Relaxed structures: P63mc ZnO(11-20) on R-3m Ba3V2O8(0001)

2 cells of ZnO(11-20) on 2 of Ba3V2O8(0001), with [1-100] along [1-210]; the film is strained by +2.7% and −4.3% in the plane and +0.7% along its normal. The learned potential PET-MAD placed the film on the substrate, for up to three pairs of terminations. DFT then relaxed up to 6 Å on each side of the interface, with the rest of the substrate held and the rest of the film rigid, and the same atoms of each slab alone.

The interface (18 Ba, 104 O, 12 V and 56 Zn atoms), relaxed in r2SCAN+rVV10:
190
Lattice="5.7508 0 0 0 9.9606 0 0 0 56" pbc="T T F"
Ba 2.881 4.979 6.715
Ba 0.006 9.959 6.715
O 2.853 0.064 7.163
O 4.268 2.442 7.173
O 1.503 2.477 7.177
O 5.729 5.044 7.163
O 1.392 7.423 7.173
O 4.378 7.457 7.177
V 2.876 1.658 7.764
V 0.001 6.638 7.764
O 2.874 4.974 9.181
O 5.75 9.954 9.181
Ba 0.001 3.327 9.254
Ba 2.877 8.307 9.254
O 2.877 1.642 9.476
O 0.001 6.622 9.476
V 0 0 10.891
V 2.875 4.98 10.891
O 0 1.615 11.458
O 1.476 4.173 11.458
O 4.274 4.173 11.458
O 2.875 6.596 11.458
O 1.399 9.153 11.458
O 4.352 9.153 11.458
Ba 2.875 1.66 12.032
Ba 0 6.64 12.032
Ba 0 3.32 13.664
Ba 2.875 8.3 13.664
O 1.399 0.808 14.238
O 4.352 0.808 14.238
O 2.875 3.365 14.238
O 1.476 5.788 14.238
O 4.274 5.788 14.238
O 0 8.345 14.238
V 0 0 14.822
V 2.875 4.98 14.822
O 0 3.32 16.267
O 2.875 8.3 16.267
Ba 2.875 1.66 16.396
Ba 0 6.64 16.396
O 0 0 16.525
O 2.875 4.98 16.525
V 0 3.32 17.97
V 2.875 8.3 17.97
O 1.399 2.512 18.553
O 4.352 2.512 18.553
O 0 4.936 18.553
O 1.476 7.493 18.553
O 4.274 7.493 18.553
O 2.875 9.916 18.553
Ba 0 0 19.128
Ba 2.875 4.98 19.128
Ba 2.875 1.66 20.759
Ba 0 6.64 20.759
O 0 1.705 21.334
O 1.399 4.128 21.334
O 4.352 4.128 21.334
O 2.875 6.685 21.334
O 1.476 9.108 21.334
O 4.274 9.108 21.334
V 0 3.324 21.899
V 2.872 8.302 21.907
O 3.364 1.464 23.354
Ba 3.041 5.036 23.516
O 5.441 6.827 23.487
Ba 5.633 9.827 23.517
O 5.729 3.447 23.584
O 2.854 8.293 23.603
V 2.95 1.615 25.002
V 5.722 6.652 25.163
O 1.425 0.961 25.291
O 2.89 3.236 25.446
O 1.428 5.869 25.432
O 4.428 5.78 25.925
O 0.097 8.194 25.931
O 4.09 0.743 26.023
Ba 0.211 3.317 26.074
Ba 2.749 8.35 26.183
Zn 4.388 0.963 28.02
Zn 4.412 5.79 28.045
Zn 0.104 8.507 28.144
O 0.491 0.392 28.164
O 4.324 2.876 28.24
O 4.153 7.697 28.223
O 0.45 5.094 28.263
Zn 0.152 3.413 29.079
O 1.333 7.853 29.627
O 3.398 0.327 29.652
O 3.342 5.326 29.695
Zn 1.462 5.896 29.683
Zn 1.473 0.746 29.757
Zn 3.275 3.365 29.783
Zn 3.256 8.314 29.802
O 1.519 2.7 30.101
Zn 4.342 0.841 31.318
Zn 4.319 5.819 31.337
O 0.473 0.283 31.412
O 4.377 2.834 31.396
O 0.492 5.338 31.389
O 4.284 7.792 31.39
Zn 0.437 8.279 31.358
Zn 0.486 3.381 31.658
O 3.385 0.339 32.984
Zn 1.472 0.788 33.009
Zn 3.389 3.332 33.019
O 3.365 5.311 32.999
Zn 1.474 5.85 33.024
O 1.452 7.819 32.996
Zn 3.36 8.324 33.029
O 1.529 2.768 33.128
O 0.483 0.328 34.645
Zn 4.334 0.839 34.645
O 4.34 2.819 34.647
Zn 0.486 3.328 34.647
O 0.483 5.308 34.645
Zn 4.334 5.819 34.645
O 4.34 7.799 34.647
Zn 0.486 8.309 34.647
O 3.358 0.328 36.272
Zn 1.458 0.839 36.273
O 1.465 2.819 36.274
Zn 3.361 3.328 36.274
O 3.358 5.308 36.272
Zn 1.458 5.819 36.273
O 1.465 7.799 36.274
Zn 3.361 8.309 36.274
O 0.483 0.328 37.899
Zn 4.334 0.839 37.9
O 4.34 2.819 37.902
Zn 0.486 3.328 37.902
O 0.483 5.308 37.899
Zn 4.334 5.819 37.9
O 4.34 7.799 37.902
Zn 0.486 8.309 37.902
O 3.358 0.328 39.526
Zn 1.458 0.839 39.527
O 1.465 2.819 39.529
Zn 3.361 3.328 39.529
O 3.358 5.308 39.526
Zn 1.458 5.819 39.527
O 1.465 7.799 39.529
Zn 3.361 8.309 39.529
O 0.483 0.328 41.154
Zn 4.334 0.839 41.154
O 4.34 2.819 41.156
Zn 0.486 3.328 41.156
O 0.483 5.308 41.154
Zn 4.334 5.819 41.154
O 4.34 7.799 41.156
Zn 0.486 8.309 41.156
O 3.358 0.328 42.781
Zn 1.458 0.839 42.782
O 1.465 2.819 42.783
Zn 3.361 3.328 42.783
O 3.358 5.308 42.781
Zn 1.458 5.819 42.782
O 1.465 7.799 42.783
Zn 3.361 8.309 42.783
O 0.483 0.328 44.408
Zn 4.334 0.839 44.409
O 4.34 2.819 44.41
Zn 0.486 3.328 44.41
O 0.483 5.308 44.408
Zn 4.334 5.819 44.409
O 4.34 7.799 44.41
Zn 0.486 8.309 44.41
O 3.37 0.336 46.042
Zn 1.475 0.848 46.008
O 1.452 2.827 46.043
Zn 3.348 3.337 46.011
O 3.37 5.316 46.042
Zn 1.475 5.828 46.008
O 1.452 7.807 46.043
Zn 3.348 8.318 46.011
O 0.497 0.322 47.642
O 4.325 2.813 47.645
O 0.497 5.302 47.642
O 4.325 7.793 47.645
Zn 4.365 0.841 47.703
Zn 0.458 3.331 47.703
Zn 4.365 5.821 47.703
Zn 0.458 8.311 47.703
Zn 1.67 0.959 49.034
Zn 3.156 3.45 49.043
Zn 1.67 5.94 49.034
Zn 3.156 8.43 49.043
O 3.404 0.307 49.29
O 1.42 2.797 49.289
O 3.404 5.287 49.29
O 1.42 7.777 49.289

The strained slab of P63mc ZnO(11-20) alone (56 O and 56 Zn atoms), relaxed in r2SCAN+rVV10:
112
Lattice="5.7508 0 0 0 9.9606 0 0 0 34.56" pbc="T T F"
O 0.528 0.305 6.708
O 4.296 2.797 6.707
O 0.528 5.285 6.707
O 4.297 7.777 6.707
Zn 4.544 0.958 6.962
Zn 0.282 3.446 6.959
Zn 4.544 5.938 6.962
Zn 0.282 8.427 6.959
Zn 1.488 0.838 8.294
Zn 3.336 3.329 8.295
Zn 1.488 5.818 8.294
Zn 3.336 8.308 8.295
O 3.372 0.32 8.356
O 1.453 2.81 8.356
O 3.372 5.3 8.356
O 1.452 7.79 8.356
O 0.494 0.331 9.954
Zn 4.349 0.841 9.991
O 4.331 2.821 9.954
Zn 0.476 3.331 9.992
O 0.494 5.311 9.954
Zn 4.349 5.822 9.991
O 4.331 7.801 9.954
Zn 0.476 8.312 9.992
O 3.355 0.323 11.593
Zn 1.461 0.834 11.582
O 1.469 2.813 11.595
Zn 3.363 3.323 11.583
O 3.355 5.303 11.593
Zn 1.461 5.814 11.581
O 1.469 7.793 11.595
Zn 3.363 8.303 11.583
O 0.484 0.324 13.207
Zn 4.334 0.835 13.208
O 4.341 2.815 13.21
Zn 0.486 3.325 13.21
O 0.484 5.304 13.207
Zn 4.334 5.816 13.208
O 4.341 7.795 13.21
Zn 0.486 8.305 13.21
O 3.359 0.324 14.834
Zn 1.459 0.835 14.835
O 1.466 2.815 14.837
Zn 3.362 3.325 14.837
O 3.359 5.304 14.834
Zn 1.459 5.816 14.835
O 1.466 7.795 14.837
Zn 3.362 8.305 14.837
O 0.484 0.324 16.462
Zn 4.334 0.835 16.462
O 4.341 2.815 16.464
Zn 0.486 3.325 16.464
O 0.484 5.304 16.462
Zn 4.334 5.816 16.462
O 4.341 7.795 16.464
Zn 0.486 8.305 16.464
O 3.359 0.324 18.089
Zn 1.459 0.835 18.089
O 1.466 2.815 18.091
Zn 3.362 3.325 18.091
O 3.359 5.304 18.089
Zn 1.459 5.816 18.089
O 1.466 7.795 18.091
Zn 3.362 8.305 18.091
O 0.484 0.324 19.716
Zn 4.334 0.835 19.717
O 4.341 2.815 19.718
Zn 0.486 3.325 19.718
O 0.484 5.304 19.716
Zn 4.334 5.816 19.717
O 4.341 7.795 19.718
Zn 0.486 8.305 19.718
O 3.359 0.324 21.343
Zn 1.459 0.835 21.344
O 1.466 2.815 21.346
Zn 3.362 3.325 21.346
O 3.359 5.304 21.343
Zn 1.459 5.816 21.344
O 1.466 7.795 21.346
Zn 3.362 8.305 21.346
O 0.484 0.324 22.97
Zn 4.334 0.835 22.971
O 4.341 2.815 22.973
Zn 0.486 3.325 22.973
O 0.484 5.304 22.97
Zn 4.334 5.816 22.971
O 4.341 7.795 22.973
Zn 0.486 8.305 22.973
O 3.371 0.332 24.604
Zn 1.476 0.845 24.57
O 1.453 2.824 24.605
Zn 3.349 3.334 24.573
O 3.371 5.313 24.604
Zn 1.476 5.825 24.57
O 1.453 7.804 24.605
Zn 3.349 8.314 24.573
O 0.497 0.319 26.204
O 4.326 2.81 26.208
O 0.497 5.299 26.204
O 4.326 7.79 26.208
Zn 4.365 0.838 26.265
Zn 0.459 3.327 26.266
Zn 4.365 5.818 26.265
Zn 0.459 8.308 26.266
Zn 1.671 0.956 27.596
Zn 3.157 3.446 27.605
Zn 1.671 5.936 27.596
Zn 3.157 8.427 27.605
O 3.405 0.304 27.853
O 1.421 2.794 27.851
O 3.405 5.284 27.853
O 1.421 7.774 27.851
